Relaxed point defects in ZnAlAsSe (R3m)

Each is one defect in a periodic cell, named by the atoms that it adds and removes. Nearby atoms may have rearranged, and its site needn't be the most stable one. Unless it was free, the lattice is the bulk crystal's, which may come from another functional.

One Se vacancy (Al16As16Se15Zn16), relaxed in r2SCAN:
63
Lattice="8.0214 -4.6312 -6.543 0 9.2623 -6.543 16.0429 9.2623 -6.543" pbc="T T T"
As 18.017 10.434 -17.149
Al 22.076 12.735 -16.421
Al 16.043 9.48 -15.974
Se 20.082 9.299 -13.995
Se 17.991 12.676 -13.988
Zn 16.043 10.899 -13.566
Zn 12.061 11.638 -13.079
Zn 14.057 14.992 -13.09
Zn 18.029 14.992 -13.09
Zn 16.043 4.634 -13.038
Zn 13.74 7.973 -12.968
Zn 18.346 7.973 -12.968
As 16.043 11.511 -10.924
As 8.022 4.649 -10.659
As 12.002 4.657 -10.657
As 20.084 4.657 -10.657
As 10.012 8.15 -10.654
As 12.035 11.592 -10.657
As 14.045 15.049 -10.665
As 14.069 1.172 -10.606
As 16.043 4.614 -10.632
As 14.039 8.117 -10.613
As 18.047 8.117 -10.613
As 8.022 11.767 -10.499
Al 16.043 13.814 -9.978
Al 10.01 3.473 -9.878
Al 13.996 3.489 -9.865
Al 18.09 3.489 -9.865
Al 16.043 6.918 -9.883
Al 8.022 6.967 -9.88
Al 11.999 6.965 -9.86
Al 10.002 10.479 -9.889
Al 14.079 10.467 -9.926
Al 18.007 10.467 -9.926
Al 12.022 13.913 -9.909
Se 8.022 0.039 -7.478
Se 12.004 0.037 -7.452
Se 14.055 10.443 -7.469
Se 14.096 3.414 -7.445
Se 6.024 3.483 -7.427
Se 10.02 3.483 -7.427
Se 4.014 6.932 -7.418
Se 12.03 6.932 -7.418
Se 16.043 6.947 -7.443
Se 8.022 6.966 -7.433
Se 6.013 10.418 -7.435
Se 10.03 10.418 -7.435
Zn 8.022 -4.625 -6.541
Zn 6.064 -1.139 -6.539
Zn 9.979 -1.139 -6.539
Zn 3.982 2.376 -6.536
Zn 6.045 5.785 -6.487
Zn 9.998 5.785 -6.487
Zn 3.969 9.252 -6.536
Zn 12.074 9.252 -6.536
Zn 8.022 2.387 -6.42
As 6.032 -1.112 -4.111
As 4.008 2.329 -4.114
As 1.998 5.786 -4.122
Al 4.022 4.651 -3.366
Al 4.044 -2.297 -3.317
Al 6.041 1.217 -3.346
Se 1.988 1.181 -0.926
